Relaxed structures from a DFT study of gaseous GaBr3(CO); name: tribromo(carbonyl)gallium

They can include metastable forms and fragments. An ion may have rearranged or come apart. Learned potentials proposed many of the starting structures.

The neutral form of GaBr3(CO) (3 Br, 1 C, 1 Ga and 1 O atoms, singlet), relaxed in ωB97X-D3(BJ):
6
pbc="F F F"
Ga 0.762 -0.112 -0.328
Br 0.799 -2.373 -0.107
Br 0.312 0.778 -2.369
Br 1.885 1.152 1.19
C -1.371 0.204 0.586
O -2.388 0.351 1.028

The cation of GaBr3(CO) (3 Br, 1 C, 1 Ga and 1 O atoms, charge +1, doublet), relaxed in ωB97X-D3(BJ):
6
pbc="F F F"
Ga 0.634 -0.322 -0.073
Br 1.005 -2.457 0.34
Br 0.908 0.992 -1.985
Br 1.557 1.644 0.789
C -1.511 0.001 0.354
O -2.592 0.143 0.574

The anion of GaBr3(CO) (3 Br, 1 C, 1 Ga and 1 O atoms, charge -1, doublet), relaxed in ωB97X-D3(BJ):
6
pbc="F F F"
Ga 0.381 -0.13 -0.188
Br 0.678 -2.456 -0.32
Br 0.816 0.843 -2.281
Br 1.855 0.76 1.423
C -1.633 0.203 0.225
O -2.097 0.779 1.141

The neutral form of GaBr2(CO) (2 Br, 1 C, 1 Ga and 1 O atoms, doublet), relaxed in ωB97X-D3(BJ):
5
pbc="F F F"
Ga -0.77 0.448 -1.054
Br 0.137 -1.446 -2.023
Br 0.622 2.274 -0.771
C -0.163 -0.454 1.422
O 0.174 -0.823 2.426

The cation of GaBr2(CO) (2 Br, 1 C, 1 Ga and 1 O atoms, charge +1, singlet), relaxed in ωB97X-D3(BJ):
5
pbc="F F F"
Ga -0.09 0.416 0.792
Br -1.093 -1.048 2.071
Br 0.802 2.389 0.483
C 0.134 -0.622 -1.183
O 0.246 -1.135 -2.163

The anion of GaBr2(CO) (2 Br, 1 C, 1 Ga and 1 O atoms, charge -1, singlet), relaxed in ωB97X-D3(BJ):
5
pbc="F F F"
Ga -1.17 0.63 -1.407
Br 0.203 -1.477 -1.739
Br 0.683 2.12 -0.52
C -0.315 -0.48 1.541
O 0.599 -0.793 2.124
